Relaxed crystal structures

LiWS2 (F-43m), relaxed in r2SCAN:
{"group": "F-43m", "cell": {"a": 9.887}, "sites": [["W", "16e", 0.6025, 0.6025, 0.6025], ["S", "16e", 0.3669, 0.3669, 0.3669], ["S", "16e", 0.8637, 0.8637, 0.8637], ["Li", "16e", 0.1071, 0.1071, 0.1071]]}
